Relaxed crystal structures

Zr12(CN)C7N4 (P3m1), no spin, relaxed in r2SCAN:
{"group": "P3m1", "cell": {"a": 6.709, "c": 8.11}, "sites": [["Zr", "1b", "1/3", "2/3", 0], ["Zr", "3d", 0.8318, 0.1682, -0.0039], ["C", "1c", "2/3", "1/3", 0.161], ["C", "3d", 0.1649, 0.8351, 0.1674], ["Zr", "1a", 0, 0, 0.332], ["Zr", "3d", 0.5027, 0.4973, 0.3242], ["N", "1b", "1/3", "2/3", 0.498], ["N", "3d", 0.819, 0.181, 0.4819], ["Zr", "1c", "2/3", "1/3", 0.6548], ["Zr", "3d", 0.1756, 0.8244, 0.6657], ["C", "1a", 0, 0, 0.8329], ["C", "3d", 0.4992, 0.5008, 0.8242], ["N", "1a", 0, 0, 0.6585]]}

Zr12(CN)C7PN3 (P3m1), no spin, relaxed in r2SCAN:
{"group": "P3m1", "cell": {"a": 6.807, "c": 8.257}, "sites": [["Zr", "1b", "1/3", "2/3", 0], ["Zr", "3d", 0.832, 0.168, -0.0083], ["C", "1c", "2/3", "1/3", 0.1499], ["C", "3d", 0.1634, 0.8366, 0.1604], ["Zr", "1a", 0, 0, 0.3236], ["Zr", "3d", 0.5097, 0.4903, 0.3115], ["P", "1b", "1/3", "2/3", 0.4855], ["N", "3d", 0.8164, 0.1836, 0.4753], ["Zr", "1c", "2/3", "1/3", 0.6433], ["Zr", "3d", 0.1709, 0.8291, 0.6772], ["C", "1a", 0, 0, 0.8318], ["C", "3d", 0.4994, 0.5006, 0.8239], ["N", "1a", 0, 0, 0.6562]]}

ScZr2C2N (P-3m1), no spin, relaxed in r2SCAN:
{"group": "P-3m1", "cell": {"a": 3.3, "c": 8.076}, "sites": [["Sc", "1a", 0, 0, 0], ["Zr", "2d", "1/3", "2/3", 0.328], ["C", "2d", "1/3", "2/3", 0.8251], ["N", "1b", 0, 0, 0.5]]}

Sc12Zr24C24N12F (R3), no spin, relaxed in r2SCAN:
{"group": "R3", "cell": {"a": 11.48, "c": 24.349}, "sites": [["Sc", "9b", 0.1681, -0.0004, -0.001], ["Sc", "9b", 0.6677, 0.0009, 0.0005], ["Sc", "9b", 0.5003, 0.1663, 0], ["Sc", "9b", 0.1676, 0.5012, 0.0005], ["C", "9b", 0.8338, 0, 0.058], ["C", "9b", 0.3355, 0.0006, 0.0575], ["C", "9b", 0.501, 0.8347, 0.0593], ["C", "9b", 0.8332, 0.4993, 0.0582], ["Zr", "3a", 0, 0, 0.1032], ["Zr", "3a", 0, 0, 0.4432], ["Zr", "3a", 0, 0, 0.776], ["Zr", "9b", 0.1643, 0.3338, 0.1094], ["Zr", "9b", 0.3338, 0.1635, 0.1094], ["Zr", "9b", 0.5025, -0.0001, 0.109], ["N", "9b", 0.1927, 0.0003, 0.1638], ["N", "9b", 0.6681, 0.0004, 0.168], ["N", "9b", 0.5034, 0.1676, 0.1668], ["N", "9b", 0.1675, 0.5034, 0.1667], ["Zr", "9b", 0.8279, 0.0001, 0.2255], ["Zr", "9b", 0.3335, -0.0003, 0.2231], ["Zr", "9b", 0.4989, 0.8334, 0.2242], ["Zr", "9b", 0.8335, 0.4988, 0.2238], ["C", "3a", 0, 0, 0.2852], ["C", "3a", 0, 0, 0.6083], ["C", "3a", 0, 0, 0.9416], ["C", "9b", 0.168, 0.3333, 0.2746], ["C", "9b", 0.3332, 0.1674, 0.2748], ["C", "9b", 0.5011, 0, 0.2751], ["F", "3a", 0, 0, 0.1893]]}

Zr3C2N (P-3m1), relaxed in LDA:
{"group": "P-3m1", "cell": {"a": 3.258, "c": 7.978}, "sites": [["Zr", "1a", 0, 0, 0], ["Zr", "2d", "1/3", "2/3", 0.3313], ["C", "2d", "1/3", "2/3", 0.8285], ["N", "1b", 0, 0, 0.5]]}
